Relaxed structures: Fm-3m PbS(111) on P63/mmc Li3P(0001)

2 cells of PbS(111) on 2 of Li3P(0001), with [10-1] along [11-20]; the film is strained by +0.4% and +0.4% in the plane and −0.5% along its normal. The learned potential PET-MAD placed the film on the substrate, for up to three pairs of terminations. DFT then relaxed up to 6 Å on each side of the interface, with the rest of the substrate held and the rest of the film rigid, and the same atoms of each slab alone.

The interface (36 Li, 12 P, 14 Pb and 14 S atoms), relaxed in r2SCAN+rVV10:
76
Lattice="4.221 0 0 0 7.3111 0 0 0 60.48" pbc="T T F"
Li 2.112 1.22 7.475
Li 0.001 4.876 7.475
P 4.22 2.437 8.609
P 2.11 6.093 8.609
Li 0 0 8.722
Li 2.11 3.655 8.722
Li 2.109 1.218 9.898
Li 4.219 4.874 9.898
Li 4.219 2.437 11.134
Li 2.108 6.093 11.134
Li 0 0 12.372
P 2.111 1.219 12.372
Li 2.111 3.656 12.372
P 0 4.874 12.372
Li 0 2.437 13.623
Li 2.111 6.093 13.623
Li 2.111 1.219 14.888
Li 0 4.874 14.888
Li 0 0 16.139
P 0 2.437 16.139
Li 2.111 3.656 16.139
P 2.111 6.093 16.139
Li 2.111 1.219 17.39
Li 0 4.874 17.39
Li 0 2.437 18.655
Li 2.111 6.093 18.655
Li 0 0 19.906
P 2.111 1.219 19.906
Li 2.111 3.656 19.906
P 0 4.874 19.906
Li 0 2.437 21.157
Li 2.111 6.093 21.157
Li 2.111 1.219 22.422
Li 0 4.874 22.422
Li 2.108 3.657 23.608
P 4.219 2.432 23.655
P 2.108 6.088 23.691
Li 4.218 7.304 23.658
Li 2.106 1.19 24.89
Li 4.217 4.923 24.904
Li 4.215 2.18 26.148
Li 2.104 6.272 26.432
Li 2.103 3.659 26.756
P 2.104 1.325 27.403
P 4.213 4.872 27.35
Li 4.215 7.266 27.94
Li 4.211 2.576 28.523
Pb 2.098 4.555 29.477
Li 2.103 1.309 29.933
S 4.208 2.667 30.919
S 2.09 6.627 31.23
Pb 4.201 5.41 32.783
Pb 2.088 1.749 32.916
S 4.203 0.419 34.513
S 2.091 4.123 34.591
Pb 4.202 2.892 36.27
Pb 2.091 6.548 36.27
S 2.091 1.674 37.977
S 4.202 5.329 37.977
Pb 4.202 0.455 39.685
Pb 2.091 4.111 39.685
S 4.202 2.892 41.392
S 2.091 6.548 41.392
Pb 2.091 1.674 43.1
Pb 4.202 5.329 43.1
S 4.202 0.455 44.807
S 2.091 4.111 44.807
Pb 4.202 2.892 46.514
Pb 2.091 6.548 46.514
S 2.093 1.764 48.191
S 4.204 5.243 48.28
Pb 2.094 4.108 49.944
Pb 4.205 0.409 49.952
S 2.097 6.676 51.572
S 4.204 2.703 51.783
Pb 2.094 1.492 53.089

The strained slab of Fm-3m PbS(111) alone (14 Pb and 14 S atoms), relaxed in r2SCAN+rVV10:
28
Lattice="4.221 0 0 0 7.3111 0 0 0 38.4" pbc="T T F"
Pb 2.084 4.241 7.558
S 4.194 3.014 8.844
S 2.083 6.408 9.029
Pb 4.193 5.359 10.644
Pb 2.083 1.649 10.684
S 4.193 0.497 12.323
S 2.082 3.994 12.406
Pb 4.193 2.857 14.08
Pb 2.082 6.512 14.08
S 2.082 1.638 15.787
S 4.193 5.294 15.787
Pb 4.193 0.42 17.495
Pb 2.082 4.075 17.495
S 4.193 2.857 19.202
S 2.082 6.512 19.202
Pb 2.082 1.638 20.909
Pb 4.193 5.294 20.909
S 4.193 0.42 22.617
S 2.082 4.075 22.617
Pb 4.193 2.857 24.324
Pb 2.082 6.512 24.324
S 2.084 1.729 26.001
S 4.195 5.207 26.09
Pb 4.196 0.373 27.762
Pb 2.084 4.073 27.754
S 2.087 6.64 29.382
S 4.195 2.668 29.593
Pb 2.085 1.457 30.899
